Relaxed structures from a DFT study of an N vacancy near the interface of pseudomorphic Al0.5Ga0.5N on GaN(0001)

They can include metastable forms and reference structures, such as a clean host or a free molecule. Learned potentials proposed many of the starting structures, and made any amorphous part.

A periodic cell (Al40Ga120N159, charge +3), relaxed in r2SCAN:
319
Lattice="12.7344 0 0 0 11.0283 0 0 0 25.6158" pbc="T T T"
N 3.185 1.82 0.673
N 6.37 1.84 0.722
N 9.547 1.838 0.677
N 12.732 1.823 0.718
N 1.59 4.594 0.732
N 4.792 4.602 0.718
N 7.957 4.597 0.676
N 11.129 4.602 0.718
N 3.198 7.364 0.718
N 6.367 7.352 0.675
N 9.55 7.354 0.721
N 12.719 7.362 0.672
N 1.593 10.108 0.723
N 4.778 10.107 0.677
N 7.96 10.111 0.721
N 11.136 10.107 0.677
Ga 3.225 3.647 1.249
Ga 1.586 6.484 1.249
Ga 1.596 0.914 1.323
Ga 4.783 0.908 1.312
Ga 7.963 0.918 1.328
Ga 11.124 0.908 1.312
Ga 6.384 3.675 1.324
Ga 9.534 3.67 1.312
Ga 12.692 3.652 1.264
Ga 4.79 6.442 1.323
Ga 7.954 6.432 1.314
Ga 11.136 6.441 1.323
Ga 3.194 9.205 1.325
Ga 6.367 9.186 1.314
Ga 9.549 9.192 1.327
Ga 12.723 9.199 1.312
N 1.593 0.92 3.298
N 4.775 0.918 3.288
N 7.96 0.919 3.296
N 11.138 0.919 3.288
N 3.204 3.662 3.284
N 6.369 3.676 3.295
N 9.548 3.674 3.288
N 12.715 3.665 3.294
N 4.777 6.435 3.297
N 7.957 6.434 3.286
N 11.144 6.435 3.297
N 1.59 6.459 3.284
N 3.185 9.194 3.297
N 6.367 9.187 3.286
N 9.55 9.189 3.293
N 12.732 9.191 3.289
Ga 1.594 4.596 3.428
Ga 3.188 1.818 3.9
Ga 6.372 1.836 3.91
Ga 9.545 1.837 3.913
Ga 12.73 1.817 3.896
Ga 4.793 4.604 3.895
Ga 7.96 4.602 3.903
Ga 11.123 4.604 3.896
Ga 3.201 7.363 3.896
Ga 6.375 7.357 3.917
Ga 9.542 7.356 3.914
Ga 12.716 7.363 3.9
Ga 1.591 10.105 3.911
Ga 4.786 10.107 3.904
Ga 7.958 10.108 3.913
Ga 11.133 10.107 3.904
N 0.003 1.822 5.872
N 3.178 1.822 5.873
N 6.367 1.843 5.88
N 9.549 1.843 5.882
N 4.779 4.609 5.87
N 7.958 4.611 5.87
N 11.136 4.608 5.871
N 6.363 7.349 5.882
N 9.553 7.348 5.88
N 3.197 7.353 5.871
N 12.719 7.353 5.873
N 1.591 10.11 5.884
N 4.788 10.101 5.87
N 7.958 10.108 5.878
N 11.129 10.101 5.87
Ga 1.59 0.906 6.547
Ga 4.82 0.877 6.528
Ga 7.957 0.908 6.524
Ga 11.096 0.877 6.528
Ga 6.418 3.67 6.527
Ga 9.497 3.67 6.527
Ga 4.793 6.444 6.546
Ga 7.958 6.444 6.527
Ga 11.121 6.444 6.546
Ga 3.207 9.24 6.529
Ga 6.381 9.182 6.526
Ga 9.534 9.182 6.525
Ga 12.709 9.24 6.529
Ga 3.512 3.486 6.649
Ga 12.403 3.485 6.65
Ga 1.591 6.812 6.649
N 1.59 0.913 8.485
N 4.772 0.92 8.471
N 7.957 0.921 8.475
N 11.143 0.92 8.471
N 3.187 3.671 8.482
N 6.363 3.677 8.473
N 9.552 3.677 8.471
N 12.727 3.671 8.486
N 1.59 6.438 8.483
N 4.776 6.433 8.485
N 7.958 6.433 8.475
N 11.139 6.433 8.485
N 3.183 9.186 8.475
N 6.367 9.191 8.473
N 9.549 9.191 8.476
N 12.732 9.186 8.473
Ga 6.37 1.835 9.134
Ga 9.545 1.836 9.131
Ga 1.591 4.594 9.121
Ga 7.959 4.602 9.133
Ga 6.379 7.361 9.133
Ga 9.536 7.36 9.135
Ga 1.589 10.097 9.14
Ga 4.785 10.106 9.134
Ga 7.957 10.111 9.13
Ga 11.133 10.106 9.134
Ga 3.182 1.801 9.159
Ga 12.733 1.8 9.162
Ga 4.803 4.615 9.161
Ga 11.109 4.615 9.161
Ga 3.215 7.364 9.162
Ga 12.7 7.365 9.159
N 1.592 4.595 11.048
N 3.184 1.838 11.079
N 6.362 1.837 11.074
N 9.553 1.839 11.069
N 12.731 1.835 11.085
N 4.771 4.594 11.085
N 7.96 4.595 11.07
N 11.139 4.594 11.085
N 3.18 7.35 11.085
N 0.001 7.352 11.08
N 6.368 7.353 11.071
N 9.547 7.35 11.077
N 1.588 10.106 11.078
N 4.775 10.11 11.071
N 7.955 10.108 11.074
N 11.145 10.11 11.071
Ga 1.592 0.914 11.734
Ga 4.779 0.915 11.738
Ga 7.959 0.917 11.72
Ga 11.133 0.915 11.738
Ga 0 3.677 11.726
Ga 3.18 3.675 11.737
Ga 6.372 3.672 11.727
Ga 9.543 3.67 11.738
Ga 1.588 6.43 11.737
Ga 4.782 6.437 11.733
Ga 7.956 6.432 11.735
Ga 11.136 6.437 11.733
Ga 3.185 9.195 11.73
Ga 6.366 9.19 11.733
Ga 9.548 9.191 11.722
Ga 12.73 9.193 11.74
N 1.622 0.936 13.666
N 4.743 0.901 13.686
N 7.99 0.938 13.66
N 11.111 0.901 13.686
N 0.033 3.695 13.66
N 3.149 3.659 13.683
N 6.397 3.694 13.663
N 9.519 3.658 13.686
N 1.56 6.412 13.683
N 7.927 6.415 13.685
N 4.806 6.451 13.666
N 11.173 6.451 13.666
N 3.214 9.208 13.665
N 6.335 9.172 13.684
N 9.582 9.209 13.661
N 12.703 9.171 13.688
Ga 0 1.839 14.295
Al 3.183 1.838 14.281
Ga 6.369 1.838 14.294
Al 9.549 1.837 14.28
Al 1.591 4.594 14.284
Ga 4.776 4.595 14.295
Al 7.958 4.596 14.281
Ga 11.143 4.595 14.295
Al -0.001 7.351 14.282
Ga 3.184 7.352 14.296
Al 6.368 7.353 14.28
Ga 9.55 7.354 14.294
Ga 1.592 10.109 14.298
Al 4.776 10.109 14.281
Ga 7.96 10.11 14.291
Al 11.141 10.108 14.281
N 3.15 1.82 16.167
N 9.517 1.819 16.167
N 0.029 1.856 16.242
N 6.396 1.855 16.241
N 1.558 4.576 16.169
N 4.803 4.612 16.242
N 7.925 4.575 16.167
N 11.172 4.612 16.242
N 6.333 7.333 16.167
N 12.702 7.332 16.168
N 3.211 7.368 16.242
N 9.58 7.369 16.242
N 1.621 10.126 16.244
N 4.741 10.09 16.167
N 7.988 10.126 16.24
N 11.109 10.09 16.167
Al 1.596 0.922 16.814
Ga 4.766 0.914 16.817
Al 7.963 0.921 16.811
Ga 11.133 0.914 16.817
Al 0.004 3.679 16.815
Ga 3.174 3.671 16.82
Al 6.371 3.678 16.812
Ga 9.542 3.671 16.817
Ga 1.583 6.428 16.82
Al 4.779 6.436 16.813
Ga 7.95 6.428 16.816
Al 11.147 6.436 16.813
Al 3.188 9.193 16.813
Ga 6.359 9.185 16.816
Al 9.554 9.193 16.811
Ga 12.725 9.185 16.818
N 1.626 0.94 18.705
N 7.993 0.939 18.701
N 0.035 3.696 18.706
N 6.4 3.696 18.703
N 4.809 6.453 18.704
N 11.177 6.453 18.704
N 3.218 9.209 18.704
N 9.585 9.21 18.701
N 4.742 0.901 18.772
N 11.111 0.901 18.772
N 3.15 3.658 18.775
N 9.519 3.658 18.772
N 1.559 6.413 18.776
N 7.926 6.415 18.771
N 6.335 9.172 18.77
N 12.702 9.171 18.773
Ga 0.006 1.843 19.34
Al 3.179 1.836 19.34
Ga 6.374 1.842 19.337
Al 9.545 1.835 19.336
Al 1.587 4.592 19.342
Ga 4.782 4.599 19.34
Al 7.954 4.593 19.336
Ga 11.15 4.599 19.34
Al 6.363 7.35 19.336
Al 12.73 7.349 19.34
Ga 3.19 7.356 19.34
Ga 9.557 7.357 19.336
Ga 1.599 10.113 19.337
Al 4.771 10.106 19.337
Ga 7.966 10.114 19.337
Al 11.137 10.106 19.336
N 3.148 1.819 21.237
N 9.514 1.817 21.23
N 1.556 4.575 21.241
N 7.923 4.575 21.23
N 6.332 7.332 21.23
N 12.7 7.331 21.237
N 4.74 10.088 21.23
N 11.106 10.088 21.23
N 0.03 1.857 21.307
N 6.398 1.856 21.3
N 4.805 4.612 21.306
N 11.174 4.612 21.306
N 3.213 7.37 21.307
N 9.581 7.37 21.3
N 1.622 10.127 21.301
N 7.99 10.127 21.3
Al 1.595 0.92 21.858
Ga 4.769 0.913 21.855
Al 7.962 0.92 21.859
Ga 11.131 0.913 21.855
Al 0.004 3.679 21.867
Ga 3.175 3.671 21.863
Al 6.373 3.677 21.858
Ga 9.54 3.67 21.855
Ga 1.583 6.428 21.863
Al 4.781 6.437 21.858
Ga 7.95 6.428 21.856
Al 11.144 6.437 21.858
Al 3.188 9.195 21.858
Ga 6.359 9.185 21.856
Al 9.553 9.193 21.859
Ga 12.725 9.188 21.855
N 1.627 0.937 23.762
N 4.744 0.898 23.823
N 7.994 0.94 23.76
N 11.105 0.898 23.824
N 0.036 3.697 23.779
N 3.148 3.657 23.843
N 6.405 3.695 23.76
N 9.514 3.655 23.823
N 1.558 6.413 23.843
N 7.925 6.413 23.823
N 4.814 6.456 23.76
N 11.175 6.456 23.761
N 3.22 9.214 23.761
N 6.334 9.171 23.823
N 9.585 9.211 23.76
N 12.699 9.173 23.824
Ga 0.001 1.829 24.361
Al 3.184 1.827 24.373
Ga 6.374 1.839 24.371
Al 9.546 1.836 24.382
Al 1.589 4.594 24.391
Ga 4.791 4.602 24.361
Al 7.957 4.595 24.381
Ga 11.135 4.602 24.361
Ga 3.197 7.362 24.361
Al 6.369 7.353 24.382
Ga 9.55 7.357 24.371
Al 12.723 7.357 24.373
Ga 1.596 10.109 24.37
Al 4.777 10.108 24.381
Ga 7.963 10.113 24.372
Al 11.136 10.107 24.382

A periodic cell (Al40Ga120N159, charge +3), relaxed in HSE06:
319
Lattice="12.7344 0 0 0 11.0283 0 0 0 25.6158" pbc="T T T"
N 3.185 1.819 0.669
N 6.37 1.841 0.719
N 9.546 1.838 0.674
N 12.732 1.822 0.713
N 1.589 4.595 0.739
N 4.793 4.604 0.712
N 7.956 4.597 0.674
N 11.128 4.604 0.713
N 3.199 7.366 0.713
N 6.367 7.352 0.673
N 9.55 7.355 0.717
N 12.717 7.363 0.669
N 1.593 10.109 0.72
N 4.778 10.107 0.674
N 7.96 10.112 0.717
N 11.135 10.108 0.674
Ga 3.23 3.645 1.24
Ga 1.586 6.491 1.24
Ga 1.595 0.914 1.318
Ga 4.784 0.908 1.306
Ga 7.963 0.919 1.323
Ga 11.124 0.909 1.306
Ga 12.686 3.65 1.257
Ga 6.384 3.676 1.32
Ga 9.533 3.671 1.306
Ga 4.79 6.442 1.318
Ga 7.954 6.433 1.308
Ga 11.136 6.442 1.318
Ga 3.194 9.206 1.32
Ga 6.368 9.187 1.308
Ga 9.549 9.192 1.322
Ga 12.722 9.201 1.306
N 1.593 0.922 3.296
N 4.775 0.919 3.285
N 7.96 0.92 3.293
N 11.138 0.92 3.285
N 3.204 3.662 3.276
N 6.369 3.677 3.292
N 9.549 3.675 3.284
N 12.715 3.666 3.287
N 4.776 6.435 3.294
N 7.956 6.434 3.283
N 11.144 6.435 3.294
N 1.59 6.46 3.277
N 3.184 9.194 3.294
N 6.367 9.188 3.282
N 9.549 9.19 3.29
N 12.732 9.192 3.286
Ga 1.594 4.597 3.388
Ga 3.188 1.82 3.895
Ga 6.371 1.837 3.905
Ga 9.545 1.838 3.909
Ga 12.729 1.819 3.892
Ga 4.792 4.604 3.891
Ga 7.96 4.603 3.899
Ga 11.124 4.604 3.891
Ga 3.2 7.363 3.891
Ga 6.375 7.358 3.914
Ga 9.542 7.356 3.91
Ga 12.717 7.364 3.896
Ga 1.59 10.106 3.907
Ga 4.786 10.108 3.899
Ga 7.957 10.109 3.909
Ga 11.132 10.108 3.899
N 0.002 1.823 5.871
N 3.179 1.823 5.873
N 6.366 1.845 5.878
N 9.55 1.845 5.88
N 4.778 4.608 5.87
N 7.958 4.613 5.867
N 11.137 4.608 5.87
N 6.363 7.348 5.88
N 9.553 7.348 5.879
N 3.195 7.354 5.87
N 12.72 7.355 5.872
N 1.59 10.111 5.883
N 4.79 10.102 5.868
N 7.957 10.108 5.877
N 11.127 10.102 5.868
Ga 1.59 0.908 6.546
Ga 4.821 0.875 6.524
Ga 7.957 0.909 6.522
Ga 11.095 0.875 6.525
Ga 6.42 3.672 6.524
Ga 9.495 3.673 6.524
Ga 4.793 6.445 6.545
Ga 7.958 6.445 6.525
Ga 11.122 6.444 6.545
Ga 3.209 9.242 6.526
Ga 6.382 9.182 6.523
Ga 9.534 9.182 6.523
Ga 12.706 9.243 6.526
Ga 3.528 3.477 6.655
Ga 12.387 3.476 6.657
Ga 1.591 6.832 6.656
N 1.59 0.915 8.485
N 4.771 0.921 8.47
N 7.957 0.922 8.474
N 11.144 0.921 8.47
N 3.187 3.672 8.483
N 6.362 3.678 8.472
N 9.552 3.678 8.47
N 12.727 3.671 8.486
N 1.59 6.439 8.484
N 4.775 6.434 8.485
N 7.958 6.433 8.474
N 11.139 6.434 8.485
N 3.182 9.186 8.474
N 6.366 9.192 8.473
N 9.548 9.191 8.475
N 12.732 9.187 8.472
Ga 6.37 1.836 9.133
Ga 9.545 1.837 9.13
Ga 1.591 4.595 9.123
Ga 7.958 4.602 9.133
Ga 6.379 7.361 9.132
Ga 9.536 7.36 9.135
Ga 1.589 10.098 9.139
Ga 4.785 10.107 9.133
Ga 7.956 10.112 9.129
Ga 11.132 10.107 9.133
Ga 3.182 1.802 9.161
Ga 12.733 1.8 9.164
Ga 4.803 4.616 9.163
Ga 11.109 4.616 9.163
Ga 3.215 7.365 9.164
Ga 12.699 7.367 9.161
N 1.592 4.596 11.05
N 3.183 1.839 11.082
N 6.362 1.838 11.075
N 9.553 1.84 11.07
N 12.731 1.836 11.088
N 4.771 4.595 11.087
N 7.96 4.596 11.071
N 11.139 4.595 11.088
N 0 7.353 11.082
N 3.18 7.351 11.088
N 6.368 7.354 11.072
N 9.547 7.351 11.078
N 1.588 10.107 11.079
N 4.775 10.111 11.071
N 7.955 10.109 11.075
N 11.145 10.111 11.071
Ga 1.592 0.915 11.735
Ga 4.778 0.916 11.74
Ga 7.959 0.919 11.72
Ga 11.132 0.915 11.74
Ga 0 3.678 11.728
Ga 3.179 3.675 11.739
Ga 6.372 3.673 11.728
Ga 9.542 3.671 11.739
Ga 1.588 6.431 11.739
Ga 4.782 6.438 11.734
Ga 7.955 6.433 11.735
Ga 11.136 6.438 11.735
Ga 3.185 9.196 11.731
Ga 6.366 9.19 11.734
Ga 9.548 9.193 11.723
Ga 12.729 9.194 11.742
N 1.621 0.936 13.669
N 4.744 0.902 13.688
N 7.988 0.938 13.661
N 11.111 0.902 13.688
N 0.032 3.695 13.662
N 3.15 3.66 13.685
N 6.396 3.694 13.665
N 9.52 3.659 13.688
N 1.56 6.413 13.686
N 7.927 6.416 13.687
N 4.805 6.451 13.668
N 11.172 6.451 13.668
N 3.212 9.208 13.667
N 6.335 9.174 13.686
N 9.581 9.209 13.663
N 12.703 9.173 13.69
Ga 0.001 1.84 14.298
Al 3.182 1.838 14.283
Ga 6.37 1.839 14.297
Al 9.547 1.837 14.282
Al 1.589 4.594 14.286
Ga 4.777 4.597 14.298
Al 7.956 4.596 14.282
Ga 11.144 4.597 14.298
Ga 3.185 7.354 14.299
Al 6.366 7.353 14.282
Ga 9.55 7.356 14.297
Al 12.732 7.352 14.284
Ga 1.593 10.11 14.302
Al 4.774 10.109 14.283
Ga 7.96 10.112 14.294
Al 11.139 10.108 14.283
N 3.15 1.821 16.17
N 9.518 1.82 16.169
N 0.028 1.856 16.245
N 6.395 1.855 16.244
N 1.558 4.577 16.172
N 4.802 4.612 16.245
N 7.926 4.577 16.169
N 11.171 4.612 16.245
N 6.333 7.334 16.169
N 12.702 7.333 16.17
N 3.21 7.369 16.245
N 9.579 7.369 16.244
N 1.619 10.127 16.247
N 4.742 10.091 16.17
N 7.987 10.127 16.242
N 11.11 10.091 16.17
Al 1.596 0.924 16.815
Ga 4.765 0.914 16.818
Al 7.963 0.922 16.812
Ga 11.132 0.914 16.818
Al 0.004 3.68 16.816
Ga 3.173 3.671 16.821
Al 6.372 3.68 16.813
Ga 9.54 3.671 16.817
Ga 1.581 6.428 16.821
Al 4.78 6.437 16.814
Ga 7.948 6.428 16.817
Al 11.147 6.437 16.814
Al 3.188 9.194 16.814
Ga 6.357 9.186 16.816
Al 9.555 9.194 16.812
Ga 12.723 9.185 16.819
N 1.625 0.94 18.707
N 7.992 0.939 18.702
N 0.034 3.697 18.708
N 6.399 3.697 18.704
N 4.807 6.453 18.706
N 11.176 6.453 18.706
N 3.216 9.209 18.705
N 9.584 9.211 18.702
N 4.742 0.902 18.773
N 11.111 0.902 18.773
N 3.15 3.659 18.776
N 9.519 3.659 18.773
N 1.559 6.415 18.776
N 7.927 6.416 18.771
N 6.335 9.173 18.771
N 12.702 9.172 18.774
Ga 0.007 1.844 19.34
Al 3.178 1.836 19.34
Ga 6.375 1.843 19.336
Al 9.544 1.835 19.335
Al 1.585 4.592 19.342
Ga 4.783 4.6 19.339
Al 7.953 4.593 19.335
Ga 11.15 4.6 19.34
Al 12.728 7.349 19.34
Ga 3.191 7.357 19.34
Al 6.361 7.35 19.335
Ga 9.557 7.358 19.336
Ga 1.599 10.114 19.336
Al 4.77 10.107 19.336
Ga 7.966 10.115 19.336
Al 11.136 10.106 19.336
N 3.149 1.821 21.237
N 9.515 1.818 21.23
N 1.557 4.576 21.241
N 7.923 4.576 21.23
N 6.332 7.333 21.23
N 12.701 7.332 21.237
N 4.741 10.09 21.23
N 11.107 10.09 21.23
N 0.029 1.858 21.306
N 6.397 1.856 21.299
N 4.804 4.612 21.306
N 11.173 4.612 21.306
N 3.212 7.37 21.306
N 9.58 7.371 21.299
N 1.621 10.128 21.3
N 7.988 10.127 21.299
Al 1.596 0.921 21.856
Ga 4.769 0.913 21.853
Al 7.963 0.922 21.857
Ga 11.129 0.913 21.852
Al 0.004 3.68 21.866
Ga 3.173 3.672 21.861
Al 6.374 3.678 21.855
Ga 9.538 3.67 21.852
Ga 1.581 6.428 21.861
Al 4.782 6.438 21.855
Ga 7.949 6.428 21.853
Al 11.144 6.438 21.856
Al 3.189 9.196 21.856
Ga 6.358 9.185 21.854
Al 9.554 9.194 21.857
Ga 12.723 9.188 21.853
N 1.626 0.937 23.759
N 4.745 0.899 23.82
N 7.993 0.94 23.759
N 11.105 0.899 23.821
N 0.036 3.698 23.779
N 3.148 3.659 23.842
N 6.404 3.696 23.758
N 9.514 3.656 23.82
N 1.558 6.413 23.843
N 7.925 6.414 23.821
N 4.814 6.456 23.758
N 11.173 6.456 23.758
N 3.219 9.215 23.759
N 6.334 9.172 23.821
N 9.584 9.211 23.759
N 12.699 9.175 23.821
Ga 0.001 1.829 24.356
Al 3.183 1.826 24.369
Ga 6.374 1.841 24.367
Al 9.544 1.836 24.378
Al 1.588 4.594 24.39
Ga 4.792 4.603 24.356
Al 7.956 4.596 24.378
Ga 11.135 4.603 24.356
Ga 3.199 7.363 24.357
Al 6.368 7.354 24.378
Ga 9.55 7.359 24.367
Al 12.721 7.358 24.369
Ga 1.596 10.11 24.366
Al 4.777 10.108 24.378
Ga 7.963 10.114 24.368
Al 11.135 10.108 24.378

A periodic cell (Al40Ga120N159, charge +2, net moment 1 μB), relaxed in HSE06:
319
Lattice="12.7344 0 0 0 11.0283 0 0 0 25.6158" pbc="T T T"
N -0.001 1.831 0.721
N 3.183 1.829 0.676
N 6.369 1.84 0.722
N 9.547 1.838 0.678
N 1.589 4.595 0.704
N 4.785 4.6 0.72
N 7.956 4.596 0.677
N 11.136 4.6 0.72
N 3.192 7.36 0.72
N 6.366 7.352 0.676
N 9.551 7.355 0.721
N 12.725 7.357 0.675
N 1.593 10.11 0.723
N 4.775 10.108 0.677
N 7.96 10.112 0.721
N 11.138 10.108 0.677
Ga 1.596 0.917 1.327
Ga 4.778 0.912 1.316
Ga 7.963 0.92 1.332
Ga 11.129 0.912 1.316
Ga 3.204 3.66 1.272
Ga 6.379 3.677 1.33
Ga 9.538 3.672 1.316
Ga 12.713 3.665 1.288
Ga 4.786 6.44 1.327
Ga 7.954 6.432 1.317
Ga 11.139 6.44 1.328
Ga 1.586 6.46 1.273
Ga 3.191 9.201 1.33
Ga 6.365 9.188 1.318
Ga 9.551 9.194 1.331
Ga 12.725 9.195 1.316
N 1.593 0.92 3.298
N 4.773 0.92 3.289
N 7.96 0.921 3.297
N 11.14 0.92 3.29
N 3.195 3.668 3.289
N 6.368 3.678 3.297
N 9.549 3.675 3.289
N 12.723 3.671 3.299
N 1.59 6.449 3.289
N 4.777 6.435 3.297
N 7.956 6.433 3.288
N 11.143 6.435 3.297
N 3.184 9.192 3.298
N 6.365 9.19 3.288
N 9.551 9.192 3.296
N 12.732 9.19 3.29
Ga 1.593 4.597 3.611
Ga 3.185 1.822 3.911
Ga 6.369 1.837 3.916
Ga 9.547 1.838 3.92
Ga 12.731 1.821 3.908
Ga 4.79 4.604 3.907
Ga 7.959 4.6 3.915
Ga 11.125 4.604 3.908
Ga 3.198 7.361 3.908
Ga 6.373 7.358 3.921
Ga 9.543 7.356 3.917
Ga 12.719 7.361 3.911
Ga 1.59 10.106 3.916
Ga 4.782 10.109 3.915
Ga 7.957 10.11 3.918
Ga 11.137 10.109 3.915
N 0.006 1.837 5.878
N 3.175 1.838 5.879
N 6.364 1.841 5.882
N 9.551 1.841 5.884
N 4.769 4.604 5.877
N 7.958 4.603 5.879
N 11.145 4.604 5.877
N 3.186 7.346 5.877
N 12.729 7.345 5.879
N 6.364 7.351 5.884
N 9.552 7.351 5.882
N 1.59 10.11 5.884
N 4.777 10.107 5.879
N 7.957 10.109 5.881
N 11.14 10.106 5.879
Ga 1.59 0.91 6.537
Ga 4.798 0.9 6.527
Ga 7.957 0.914 6.523
Ga 11.117 0.899 6.527
Ga 6.392 3.67 6.526
Ga 9.523 3.671 6.527
Ga 4.787 6.441 6.536
Ga 7.958 6.44 6.525
Ga 11.128 6.441 6.537
Ga 3.192 9.216 6.528
Ga 6.374 9.189 6.524
Ga 9.542 9.188 6.524
Ga 12.724 9.216 6.528
Ga 3.346 3.583 6.591
Ga 12.566 3.581 6.593
Ga 1.591 6.621 6.592
N 1.59 0.916 8.482
N 4.772 0.921 8.474
N 7.957 0.921 8.477
N 11.143 0.921 8.475
N 3.182 3.676 8.481
N 6.363 3.678 8.476
N 9.552 3.678 8.474
N 12.732 3.675 8.484
N 1.59 6.433 8.482
N 4.774 6.434 8.482
N 7.958 6.434 8.476
N 11.14 6.434 8.482
N -0.001 9.188 8.475
N 3.182 9.187 8.477
N 6.366 9.192 8.475
N 9.549 9.191 8.477
Ga 3.183 1.817 9.14
Ga 6.368 1.837 9.127
Ga 9.547 1.838 9.124
Ga 12.732 1.815 9.144
Ga 1.591 4.595 9.127
Ga 4.792 4.607 9.143
Ga 7.958 4.6 9.125
Ga 11.121 4.607 9.143
Ga 3.202 7.36 9.143
Ga 6.374 7.359 9.125
Ga 9.541 7.357 9.128
Ga 12.713 7.361 9.14
Ga 1.589 10.102 9.132
Ga 4.781 10.108 9.126
Ga 7.956 10.111 9.124
Ga 11.137 10.108 9.126
N 3.184 1.84 11.075
N 6.362 1.837 11.075
N 9.552 1.84 11.07
N 12.731 1.837 11.081
N 1.592 4.596 11.062
N 4.77 4.594 11.08
N 7.96 4.596 11.07
N 11.139 4.594 11.08
N 0.001 7.353 11.075
N 3.179 7.35 11.081
N 6.367 7.354 11.071
N 9.547 7.351 11.076
N 1.588 10.108 11.078
N 4.775 10.111 11.07
N 7.955 10.108 11.075
N 11.144 10.111 11.07
Ga 1.592 0.918 11.722
Ga 4.775 0.917 11.729
Ga 7.959 0.919 11.714
Ga 11.135 0.917 11.729
Ga 0 3.677 11.72
Ga 3.18 3.675 11.731
Ga 6.37 3.675 11.718
Ga 9.544 3.673 11.729
Ga 1.588 6.432 11.731
Ga 4.779 6.436 11.721
Ga 7.955 6.432 11.727
Ga 11.139 6.436 11.722
Ga 3.185 9.194 11.72
Ga 6.365 9.19 11.726
Ga 9.55 9.192 11.715
Ga 12.73 9.192 11.731
N 1.621 0.937 13.663
N 4.744 0.902 13.685
N 7.988 0.938 13.66
N 11.111 0.902 13.685
N 0.03 3.695 13.661
N 3.151 3.659 13.684
N 6.396 3.694 13.661
N 9.52 3.659 13.685
N 1.56 6.415 13.684
N 7.928 6.416 13.684
N 4.804 6.451 13.663
N 11.172 6.451 13.663
N 3.213 9.208 13.662
N 6.335 9.173 13.684
N 9.58 9.209 13.66
N 12.703 9.173 13.686
Ga 0.001 1.84 14.29
Al 3.182 1.837 14.276
Ga 6.369 1.84 14.289
Al 9.548 1.838 14.274
Al 1.589 4.595 14.278
Ga 4.777 4.597 14.29
Al 7.956 4.595 14.275
Ga 11.143 4.597 14.29
Ga 3.185 7.354 14.291
Al 6.365 7.353 14.275
Ga 9.551 7.355 14.289
Al 12.732 7.352 14.276
Ga 1.593 10.111 14.291
Al 4.774 10.109 14.275
Ga 7.96 10.112 14.287
Al 11.139 10.109 14.275
N 3.15 1.82 16.166
N 9.518 1.82 16.165
N 0.028 1.856 16.241
N 6.395 1.855 16.24
N 1.558 4.577 16.167
N 4.802 4.612 16.241
N 7.926 4.577 16.165
N 11.171 4.612 16.241
N 6.333 7.334 16.165
N 12.701 7.334 16.166
N 3.211 7.369 16.241
N 9.579 7.369 16.24
N 1.619 10.127 16.242
N 4.742 10.091 16.165
N 7.987 10.126 16.239
N 11.11 10.091 16.165
Al 1.596 0.923 16.809
Ga 4.765 0.914 16.812
Al 7.963 0.923 16.807
Ga 11.132 0.914 16.812
Al 0.004 3.68 16.81
Ga 3.173 3.671 16.814
Al 6.372 3.68 16.808
Ga 9.54 3.671 16.812
Ga 1.581 6.428 16.814
Al 4.78 6.437 16.808
Ga 7.949 6.428 16.812
Al 11.147 6.437 16.808
Al 3.188 9.194 16.808
Ga 6.357 9.185 16.811
Al 9.555 9.194 16.807
Ga 12.723 9.185 16.813
N 1.625 0.94 18.702
N 7.992 0.939 18.699
N 0.033 3.697 18.703
N 6.4 3.697 18.7
N 4.808 6.453 18.701
N 11.176 6.453 18.701
N 3.217 9.21 18.701
N 9.584 9.211 18.699
N 4.743 0.902 18.769
N 11.111 0.902 18.769
N 3.151 3.659 18.771
N 9.519 3.659 18.769
N 1.559 6.415 18.771
N 7.927 6.416 18.768
N 6.335 9.173 18.768
N 12.702 9.172 18.77
Ga 0.007 1.844 19.337
Al 3.177 1.836 19.337
Ga 6.375 1.843 19.334
Al 9.544 1.835 19.334
Al 1.585 4.592 19.338
Ga 4.783 4.6 19.336
Al 7.953 4.593 19.334
Ga 11.15 4.6 19.337
Al 6.361 7.35 19.334
Al 12.728 7.349 19.337
Ga 3.191 7.357 19.337
Ga 9.558 7.358 19.334
Ga 1.599 10.114 19.335
Al 4.769 10.107 19.334
Ga 7.966 10.115 19.334
Al 11.136 10.107 19.334
N 3.148 1.819 21.232
N 9.515 1.819 21.229
N 1.556 4.576 21.235
N 7.923 4.576 21.228
N 6.332 7.333 21.229
N 12.7 7.332 21.232
N 4.74 10.09 21.229
N 11.107 10.09 21.229
N 0.029 1.857 21.302
N 6.397 1.856 21.298
N 4.804 4.613 21.301
N 11.172 4.613 21.301
N 3.212 7.37 21.302
N 9.58 7.371 21.298
N 1.621 10.128 21.299
N 7.989 10.128 21.297
Al 1.596 0.922 21.859
Ga 4.767 0.913 21.856
Al 7.963 0.922 21.86
Ga 11.13 0.913 21.856
Al 0.004 3.68 21.863
Ga 3.174 3.671 21.86
Al 6.373 3.679 21.859
Ga 9.539 3.67 21.856
Ga 1.581 6.429 21.86
Al 4.781 6.438 21.859
Ga 7.949 6.428 21.857
Al 11.145 6.438 21.859
Al 3.188 9.195 21.859
Ga 6.357 9.185 21.857
Al 9.554 9.194 21.86
Ga 12.723 9.187 21.856
N 1.626 0.938 23.761
N 4.743 0.9 23.822
N 7.993 0.94 23.76
N 11.107 0.9 23.822
N 0.035 3.697 23.77
N 3.149 3.658 23.833
N 6.403 3.696 23.76
N 9.515 3.657 23.822
N 1.558 6.414 23.833
N 7.925 6.414 23.822
N 4.812 6.455 23.76
N 11.175 6.455 23.76
N 3.219 9.213 23.76
N 6.334 9.172 23.822
N 9.585 9.211 23.76
N 12.699 9.173 23.822
Ga 0.002 1.835 24.368
Al 3.182 1.831 24.38
Ga 6.373 1.841 24.375
Al 9.545 1.837 24.386
Al 1.588 4.594 24.387
Ga 4.787 4.601 24.368
Al 7.955 4.595 24.385
Ga 11.14 4.601 24.368
Ga 3.194 7.36 24.368
Al 6.366 7.353 24.385
Ga 9.552 7.358 24.375
Al 12.725 7.355 24.38
Ga 1.596 10.111 24.374
Al 4.774 10.108 24.385
Ga 7.963 10.114 24.376
Al 11.136 10.108 24.385
